Relaxed structures: Pbca PdSe2(001) on Pnma LaLuO3(100)

3 cells of PdSe2(001) on 2 of LaLuO3(100), with [010] along [001]; the film is strained by −2.1% and −4.3% in the plane and +6.4% along its normal. The learned potential PET-MAD placed the film on the substrate, for up to three pairs of terminations. DFT then relaxed up to 6 Å on each side of the interface, with the rest of the substrate held and the rest of the film rigid, and the same atoms of each slab alone.

The interface (28 La, 28 Lu, 84 O, 36 Pd and 72 Se atoms), relaxed in r2SCAN+rVV10:
248
Lattice="5.7778 0 0 0 16.5904 0 0 0 57.6" pbc="T T F"
O 3.693 0.135 6.795
O 3.691 4.013 6.796
O 3.693 8.43 6.795
O 3.691 12.308 6.796
O 0.62 2.074 7.34
O 0.62 10.369 7.34
La 2.971 6.224 7.439
La 2.971 14.519 7.439
Lu 5.632 0.097 7.693
Lu 5.629 4.053 7.692
Lu 5.632 8.392 7.693
Lu 5.629 12.348 7.692
La 2.863 2.076 7.799
O 5.24 6.221 7.848
La 2.863 10.371 7.799
O 5.24 14.517 7.848
O 1.671 4.697 8.833
O 1.673 7.745 8.833
O 1.671 12.993 8.833
O 1.673 16.04 8.833
O 4.712 0.478 9.517
O 4.71 3.668 9.517
O 4.712 8.773 9.517
O 4.71 11.963 9.517
O 2.211 2.074 10.3
La 0.128 6.221 10.286
O 2.211 10.37 10.3
La 0.128 14.516 10.286
Lu 2.869 0.005 10.598
Lu 2.869 4.143 10.599
Lu 2.869 8.3 10.598
Lu 2.869 12.438 10.599
O 3.552 6.222 10.853
O 3.552 14.517 10.853
La 5.707 2.074 10.958
La 5.707 10.369 10.958
O 1.131 4.659 11.806
O 1.131 7.784 11.806
O 1.131 12.954 11.806
O 1.131 16.079 11.806
O 4.02 0.511 12.434
O 4.02 3.636 12.434
O 4.02 8.807 12.434
O 4.02 11.931 12.434
O 0.673 2.074 13.327
La 2.809 6.221 13.32
O 0.673 10.369 13.327
La 2.809 14.517 13.32
Lu 0 0 13.609
Lu 0 4.148 13.609
Lu 0 8.295 13.609
Lu 0 12.443 13.609
La 2.969 2.074 13.898
O 5.105 6.221 13.89
La 2.969 10.369 13.898
O 5.105 14.517 13.89
O 1.758 4.659 14.784
O 1.758 7.784 14.784
O 1.758 12.954 14.784
O 1.758 16.079 14.784
O 4.647 0.511 15.412
O 4.647 3.636 15.412
O 4.647 8.807 15.412
O 4.647 11.931 15.412
O 2.216 2.074 16.305
La 0.08 6.221 16.298
O 2.216 10.369 16.305
La 0.08 14.517 16.298
Lu 2.889 0 16.587
Lu 2.889 4.148 16.587
Lu 2.889 8.295 16.587
Lu 2.889 12.443 16.587
La 5.698 2.074 16.876
O 3.562 6.221 16.868
La 5.698 10.369 16.876
O 3.562 14.517 16.868
O 1.131 4.659 17.762
O 1.131 7.784 17.762
O 1.131 12.954 17.762
O 1.131 16.079 17.762
O 4.02 0.511 18.39
O 4.02 3.636 18.39
O 4.02 8.807 18.39
O 4.02 11.931 18.39
O 0.673 2.074 19.283
La 2.809 6.221 19.276
O 0.673 10.369 19.283
La 2.809 14.517 19.276
Lu 0 0 19.565
Lu 0 4.148 19.565
Lu 0 8.295 19.565
Lu 0 12.443 19.565
O 5.105 6.221 19.846
O 5.105 14.517 19.846
La 2.969 2.074 19.854
La 2.969 10.369 19.854
O 1.758 4.659 20.74
O 1.758 7.784 20.74
O 1.758 12.954 20.74
O 1.758 16.079 20.74
O 4.621 0.521 21.342
O 4.622 8.793 21.347
O 4.621 11.917 21.333
O 4.621 3.651 21.354
La 0.048 6.226 22.225
La 0.071 14.514 22.223
O 2.226 2.078 22.317
O 2.234 10.365 22.348
Lu 2.891 8.287 22.546
Lu 2.907 12.441 22.539
Lu 2.904 0.008 22.559
Lu 2.887 4.149 22.56
La 5.665 2.08 22.843
O 3.533 6.218 22.843
O 3.547 14.52 22.82
La 5.657 10.363 22.854
O 1.048 4.595 23.644
O 1.094 12.895 23.645
O 1.065 16.159 23.619
O 1.077 7.827 23.67
O 4.098 0.554 24.341
O 4.088 8.797 24.325
O 4.123 11.934 24.31
O 4.066 3.607 24.353
O 0.563 2.081 25.325
La 2.894 6.281 25.302
O 0.512 10.361 25.302
La 2.949 14.44 25.275
Lu 0.095 4.234 25.445
Lu 0.126 16.516 25.419
Lu 0.117 8.215 25.481
Lu 0.162 12.513 25.457
O 5.146 6.223 25.743
La 2.825 10.348 25.691
O 5.234 14.514 25.69
La 2.839 2.111 25.78
O 2.017 4.344 26.349
O 2.032 8.144 26.349
O 2.104 12.591 26.299
O 2.095 16.369 26.307
Se 1.073 0.089 28.385
Se 4.094 3.847 28.536
Se 1.132 5.462 28.453
Se 3.998 14.967 28.487
Se 4.064 9.477 28.685
Se 1.101 11.043 28.742
Pd 3.32 0.572 29.289
Pd 3.357 6.04 29.263
Pd 0.441 14.446 29.26
Pd 0.481 3.299 29.405
Pd 0.463 8.836 29.492
Pd 3.332 11.667 29.474
Se 2.698 2.741 30.14
Se 2.68 8.19 30.136
Se 2.645 13.918 30.133
Se 5.52 1.088 30.235
Se 5.569 6.582 30.159
Se 5.535 12.324 30.23
Se 2.67 5.543 32.65
Se 2.671 11.072 32.648
Se 2.671 0.013 32.651
Se 5.565 3.92 32.656
Se 5.564 9.445 32.653
Se 5.562 14.98 32.661
Pd 0.457 0.586 33.453
Pd 3.346 3.349 33.457
Pd 0.457 6.116 33.453
Pd 3.346 8.88 33.457
Pd 0.457 11.646 33.453
Pd 3.346 14.41 33.457
Se 4.003 1.14 34.262
Se 1.122 2.777 34.258
Se 4.003 6.67 34.262
Se 1.122 8.307 34.258
Se 4.003 12.2 34.262
Se 1.122 13.838 34.258
Se 1.129 0.016 36.771
Se 4.013 3.912 36.762
Se 1.129 5.546 36.771
Se 4.013 9.442 36.762
Se 1.129 11.076 36.771
Se 4.013 14.973 36.762
Pd 3.351 0.588 37.577
Pd 0.463 3.354 37.575
Pd 3.351 6.118 37.577
Pd 0.463 8.884 37.575
Pd 3.351 11.648 37.577
Pd 0.463 14.414 37.575
Se 5.574 1.161 38.375
Se 2.695 2.799 38.386
Se 5.574 6.691 38.375
Se 2.695 8.329 38.386
Se 5.574 12.221 38.375
Se 2.695 13.859 38.386
Se 2.685 0.025 40.882
Se 5.568 3.924 40.894
Se 2.685 5.555 40.882
Se 5.568 9.454 40.894
Se 2.685 11.085 40.882
Se 5.568 14.985 40.894
Pd 0.457 0.586 41.694
Pd 3.346 3.349 41.698
Pd 0.457 6.116 41.694
Pd 3.346 8.88 41.698
Pd 0.457 11.646 41.694
Pd 3.346 14.41 41.698
Se 4.003 1.14 42.504
Se 1.122 2.777 42.499
Se 4.003 6.67 42.504
Se 1.122 8.307 42.499
Se 4.003 12.2 42.504
Se 1.122 13.838 42.499
Se 1.129 0.016 45.012
Se 4.013 3.912 45.003
Se 1.129 5.546 45.012
Se 4.013 9.442 45.003
Se 1.129 11.076 45.012
Se 4.013 14.973 45.003
Pd 3.351 0.588 45.818
Pd 0.463 3.354 45.816
Pd 3.351 6.118 45.818
Pd 0.463 8.884 45.816
Pd 3.351 11.648 45.818
Pd 0.463 14.414 45.816
Se 5.578 1.152 46.609
Se 2.69 2.788 46.611
Se 5.578 6.683 46.609
Se 2.69 8.318 46.611
Se 5.578 12.213 46.609
Se 2.69 13.848 46.611
Se 2.675 0.015 49.16
Se 5.564 3.914 49.158
Se 2.675 5.546 49.16
Se 5.564 9.444 49.158
Se 2.675 11.076 49.16
Se 5.564 14.975 49.158
Pd 0.448 0.593 49.929
Pd 3.335 3.335 49.93
Pd 0.448 6.124 49.929
Pd 3.335 8.865 49.93
Pd 0.448 11.654 49.929
Pd 3.335 14.395 49.93
Se 4.009 1.144 50.754
Se 1.118 2.786 50.755
Se 4.009 6.674 50.754
Se 1.118 8.316 50.755
Se 4.009 12.204 50.754
Se 1.118 13.846 50.755

The strained slab of Pbca PdSe2(001) alone (36 Pd and 72 Se atoms), relaxed in r2SCAN+rVV10:
108
Lattice="5.7778 0 0 0 16.5904 0 0 0 35.84" pbc="T T F"
Se 4.034 3.89 6.809
Se 1.145 5.519 6.81
Se 4.034 9.421 6.809
Se 1.145 11.049 6.81
Se 4.034 14.951 6.809
Se 1.145 16.579 6.81
Pd 0.463 3.337 7.65
Pd 0.463 8.867 7.65
Pd 0.463 14.398 7.65
Pd 3.352 0.542 7.651
Pd 3.352 6.072 7.651
Pd 3.352 11.602 7.651
Se 5.578 1.122 8.415
Se 2.689 2.757 8.415
Se 5.578 6.652 8.415
Se 2.689 8.287 8.415
Se 5.578 12.183 8.415
Se 2.689 13.817 8.415
Se 5.586 3.89 10.941
Se 2.696 5.517 10.935
Se 5.586 9.421 10.941
Se 2.696 11.047 10.935
Se 5.586 14.951 10.941
Se 2.696 16.578 10.935
Pd 0.479 0.56 11.741
Pd 3.369 3.323 11.745
Pd 0.479 6.09 11.741
Pd 3.369 8.854 11.745
Pd 0.479 11.62 11.741
Pd 3.369 14.384 11.745
Se 1.145 2.751 12.547
Se 1.145 8.281 12.547
Se 1.145 13.812 12.547
Se 4.026 1.113 12.551
Se 4.026 6.644 12.551
Se 4.026 12.174 12.551
Se 4.035 3.886 15.05
Se 1.152 5.52 15.06
Se 4.035 9.416 15.05
Se 1.152 11.05 15.06
Se 4.035 14.947 15.05
Se 1.152 16.58 15.06
Pd 3.373 0.562 15.866
Pd 0.486 3.328 15.863
Pd 3.373 6.092 15.866
Pd 0.486 8.858 15.863
Pd 3.373 11.622 15.866
Pd 0.486 14.388 15.863
Se 5.597 1.135 16.664
Se 2.717 2.773 16.675
Se 5.597 6.665 16.664
Se 2.717 8.303 16.675
Se 5.597 12.195 16.664
Se 2.717 13.833 16.675
Se 2.708 -0.001 19.171
Se 5.591 3.898 19.183
Se 2.708 5.529 19.171
Se 5.591 9.428 19.183
Se 2.708 11.059 19.171
Se 5.591 14.958 19.183
Pd 0.479 0.56 19.983
Pd 3.369 3.323 19.987
Pd 0.479 6.09 19.983
Pd 3.369 8.854 19.987
Pd 0.479 11.62 19.983
Pd 3.369 14.384 19.987
Se 4.026 1.113 20.792
Se 1.145 2.751 20.788
Se 4.026 6.644 20.792
Se 1.145 8.281 20.788
Se 4.026 12.174 20.792
Se 1.145 13.812 20.788
Se 4.035 3.886 23.292
Se 1.152 5.52 23.301
Se 4.035 9.416 23.292
Se 1.152 11.05 23.301
Se 4.035 14.947 23.292
Se 1.152 16.58 23.301
Pd 3.373 0.562 24.107
Pd 0.486 3.328 24.105
Pd 3.373 6.092 24.107
Pd 0.486 8.858 24.105
Pd 3.373 11.622 24.107
Pd 0.486 14.388 24.105
Se 5.601 1.126 24.897
Se 2.713 2.762 24.9
Se 5.601 6.656 24.897
Se 2.713 8.292 24.9
Se 5.601 12.187 24.897
Se 2.713 13.822 24.9
Se 5.586 3.888 27.447
Se 2.698 5.52 27.448
Se 5.586 9.418 27.447
Se 2.698 11.05 27.448
Se 5.586 14.948 27.447
Se 2.698 16.58 27.448
Pd 0.47 0.567 28.218
Pd 3.358 3.309 28.219
Pd 0.47 6.097 28.218
Pd 3.358 8.839 28.219
Pd 0.47 11.627 28.218
Pd 3.358 14.369 28.219
Se 4.032 1.118 29.043
Se 1.141 2.76 29.043
Se 4.032 6.648 29.043
Se 1.141 8.29 29.043
Se 4.032 12.178 29.043
Se 1.141 13.82 29.043
